Relaxed surfaces of ZnAl2S4 (I-4)

Miller indices refer to the conventional cell with roughly a = 5.3 Å, c = 10.2 Å. A slab's termination, or an adsorbate's site, needn't be the most stable one. Unless it was free, the lattice is the bulk crystal's, which may come from another functional.

A (101) slab (6 Al, 12 S and 3 Zn atoms), relaxed in r2SCAN with the first 7 atoms held:
21
Lattice="5.3099 0 0 -2.655 5.8194 0 0 0 26.8965" pbc="T T F"
S 1.293 5.208 11.695
Zn 2.655 3.397 12.298
S 1.292 1.586 12.901
Al 0 5.701 13.48
S -1.293 3.964 14.121
Al 0 2.186 14.661
S 4.018 0.406 15.201
S 3.962 1.859 6.925
Zn 5.01 0.265 8.002
S 1.308 4.036 8.179
Al 2.733 2.319 8.642
S 1.44 0.599 9.453
Al -0.018 4.569 9.905
S 3.995 2.834 10.514
S 1.258 2.769 16.484
Zn 2.661 1.017 16.953
S -1.25 4.936 17.646
Al 0.03 3.16 18.323
S 3.967 1.458 18.928
Al 2.319 5.309 18.904
S 1.343 3.744 20.016

A (100) slab (8 Al, 16 S and 4 Zn atoms), relaxed in r2SCAN:
28
Lattice="5.3099 0 0 0 10.3569 0 0 0 24.6314" pbc="T T F"
S 3.916 1.232 6.833
S 1.352 3.937 6.967
Al 2.69 2.53 8.057
Zn 4.999 0.43 8.545
Al 0.346 4.744 8.664
S 3.907 3.833 9.606
S 1.294 6.528 9.621
S 1.439 1.364 9.651
S 3.946 9.013 9.681
Zn 2.696 5.22 11.026
Al 5.294 7.775 11.001
Al 2.627 10.341 10.962
S 3.932 1.341 12.246
S 1.304 3.853 12.344
S 1.351 9.032 12.287
S 4.033 6.519 12.386
Zn 5.269 0.041 13.606
Al 2.671 2.596 13.631
Al 0.028 5.162 13.67
S 1.361 1.35 15.011
S 4.019 3.834 14.951
S 1.216 6.542 14.981
S 4.058 9.012 15.025
Al 2.309 9.923 15.967
Zn 2.966 5.609 16.086
Al 5.275 7.708 16.575
S 1.303 9.116 17.664
S 4.049 6.411 17.799

A (211) slab (10 Al, 20 S and 5 Zn atoms), relaxed in r2SCAN with the first 13 atoms held:
35
Lattice="6.3964 0 0 -0.2156 9.8619 0 0 0 25.2794" pbc="T T F"
S 4.026 9.075 10.707
Al 5.187 4.907 11.021
S 3.07 5.614 11.366
Zn 4.192 1.381 11.599
S 1.979 2.099 11.894
S 0.867 8.462 12.43
Al 1.988 4.192 12.757
S 6.23 4.834 13.022
Al 0.994 0.667 13.335
S 5.274 1.374 13.68
Zn 6.181 7.003 13.914
S 3.967 7.72 14.208
S 3.071 4.221 14.745
S 4.396 0.827 7.372
S 3.136 7 7.677
S 1.616 3.53 8.026
Al 3.404 2.435 8.441
Zn 0.168 1.746 8.513
Al 3.15 8.951 8.603
S 0.946 9.628 8.936
Zn 2.032 5.804 9.214
S 6.17 6.308 9.574
S 5.029 2.871 9.98
Al 6.17 8.398 10.463
Al 4.018 9.784 15.133
S 2.074 0.602 15.305
Al 2.992 6.283 15.693
S 0.848 7.009 16.007
Zn 2.167 2.711 16.372
S -0.032 3.432 16.801
Al 5.848 5.544 16.915
S 5.096 9.818 17.048
Al 4.827 1.99 17.573
S 3.982 6.264 17.669
S 3.049 2.71 18.448

A (121) slab (10 Al, 20 S and 5 Zn atoms), relaxed in r2SCAN with the first 13 atoms held:
35
Lattice="6.3964 0 0 0.2156 9.8619 0 0 0 26.0431" pbc="T T F"
S 1.122 5.7 11.064
Al 5.402 4.955 11.317
S 0.225 9.197 11.599
Zn 4.408 8.481 11.895
S 5.314 2.85 12.129
S 4.359 6.313 12.789
Al 2.204 5.67 13.052
S 3.111 0.079 13.378
Al 1.21 9.195 13.631
S 2.213 3.576 13.914
Zn 6.396 2.859 14.21
S 1.121 7.091 14.444
S 6.347 0.691 15.103
S 2.196 0.465 6.851
S 6.15 7.487 7.282
Zn 0.455 9.59 7.589
S 5.308 1.351 8.689
Al 4.619 7.137 8.688
Al 3.156 0.612 8.77
S 4.439 4.934 9.245
S 3.277 8.427 9.852
Zn 2.427 4.144 10.042
S 2.115 1.962 10.351
Al 6.325 1.414 10.695
Al 4.153 0.159 15.423
S 5.253 4.313 15.586
Al 3.15 3.485 15.985
S 4.311 7.899 16.265
Zn 2.111 7.244 16.667
S 3.175 1.497 16.87
Al 6.359 4.732 17.429
S 2.143 4.926 17.439
Al 5.674 7.601 17.987
S 1.112 8.645 18.135
S 5.275 5.696 19.022
